Relaxed structures: Fm-3m TbN(100) on R-3c Al2O3(01-12)

2 cells of TbN(100) on 1 of Al2O3(01-12), with [010] along [2-1-10]; the film is strained by +4.0% and −3.4% in the plane and +0.2% along its normal. The learned potential PET-MAD placed the film on the substrate, for up to three pairs of terminations. DFT then relaxed up to 6 Å on each side of the interface, with the rest of the substrate held and the rest of the film rigid, and the same atoms of each slab alone.

The interface (20 Al, 18 N, 30 O and 18 Tb atoms), relaxed in r2SCAN+rVV10:
86
Lattice="4.7491 0 0 0 5.1145 0 0 0 50.4" pbc="T T F"
O 3.141 1.017 6.585
O 3.983 3.575 6.587
Al 4.614 0.123 6.994
Al 2.51 2.68 6.994
O 0.93 1.597 7.5
O 1.445 4.154 7.5
Al 2.357 0.474 8.275
Al 0.019 3.032 8.276
O 3.11 2.291 8.725
O 4.014 4.849 8.725
O 1.638 0.562 10.001
O 0.736 3.118 10.002
Al 2.376 2.348 10.387
Al 4.748 4.905 10.388
O 3.829 1.233 11.095
O 3.295 3.791 11.095
Al 2.375 0.119 11.803
Al 0 2.676 11.803
O 1.647 1.909 12.158
O 0.727 4.466 12.158
O 3.102 0.206 13.504
O 4.022 2.763 13.504
Al 2.375 1.996 13.859
Al 0 4.553 13.859
O 0.92 0.881 14.567
O 1.454 3.438 14.567
Al 0 2.323 15.275
Al 2.375 4.881 15.275
O 3.102 1.556 15.63
O 4.022 4.114 15.63
O 0.727 2.411 16.976
O 1.647 4.968 16.976
Al 2.375 1.643 17.331
Al 0 4.201 17.331
O 3.83 0.527 18.025
O 3.294 3.085 18.025
Al 0.003 1.964 18.741
Al 2.371 4.521 18.741
O 1.645 1.205 19.125
O 0.729 3.762 19.125
O 4.056 2.034 20.412
O 3.067 4.592 20.412
Al 2.422 1.27 20.807
Al 4.701 3.828 20.807
O 0.894 0.11 21.679
O 1.48 2.667 21.679
Al 4.733 1.662 22.319
Al 2.39 4.22 22.319
O 3.16 0.785 22.467
O 3.963 3.342 22.467
Tb 2.401 1.833 24.332
Tb 4.722 4.391 24.331
N 0.139 1.613 24.359
N 2.236 4.171 24.359
N 2.403 1.671 26.737
Tb 0.011 1.804 26.74
N 4.721 4.229 26.737
Tb 2.363 4.362 26.74
N 0 1.745 29.191
Tb 2.374 1.745 29.191
Tb 0 4.302 29.191
N 2.374 4.302 29.191
Tb 0 1.745 31.655
N 2.374 1.745 31.655
N 0 4.302 31.655
Tb 2.374 4.302 31.655
N 0 1.745 34.118
Tb 2.374 1.745 34.118
Tb 0 4.302 34.118
N 2.374 4.302 34.118
Tb 0 1.745 36.581
N 2.374 1.745 36.581
N 0 4.302 36.581
Tb 2.374 4.302 36.581
N 0 1.745 39.045
Tb 2.374 1.745 39.045
Tb 0 4.302 39.045
N 2.374 4.302 39.045
Tb 0 1.747 41.488
N 2.373 1.741 41.505
Tb 2.375 4.304 41.488
N 4.747 4.298 41.505
N 4.748 1.742 43.826
N 2.373 4.299 43.826
Tb 2.373 1.74 43.862
Tb 4.748 4.298 43.862

The strained slab of Fm-3m TbN(100) alone (18 N and 18 Tb atoms), relaxed in r2SCAN+rVV10:
36
Lattice="4.7491 0 0 0 5.1145 0 0 0 33.6" pbc="T T F"
Tb 2.375 1.649 7.024
Tb 0 4.207 7.024
N 0.001 1.866 7.082
N 2.375 4.425 7.082
Tb 0 1.694 9.416
N 2.375 1.729 9.391
N 0.001 4.286 9.391
Tb 2.375 4.251 9.415
N 0.001 1.718 11.874
Tb 2.375 1.718 11.874
Tb 0.001 4.276 11.874
N 2.375 4.276 11.874
Tb 0.001 1.718 14.337
N 2.375 1.718 14.337
N 0.001 4.276 14.337
Tb 2.375 4.276 14.337
N 0.001 1.718 16.801
Tb 2.375 1.718 16.801
Tb 0.001 4.276 16.801
N 2.375 4.276 16.801
Tb 0.001 1.718 19.264
N 2.375 1.718 19.264
N 0.001 4.276 19.264
Tb 2.375 4.276 19.264
N 0.001 1.718 21.728
Tb 2.375 1.718 21.728
Tb 0.001 4.276 21.728
N 2.375 4.276 21.728
Tb 0.001 1.72 24.171
N 2.374 1.714 24.188
Tb 2.376 4.278 24.171
N 4.748 4.272 24.188
N 0 1.716 26.509
Tb 2.375 1.714 26.545
Tb 0 4.271 26.545
N 2.374 4.273 26.509
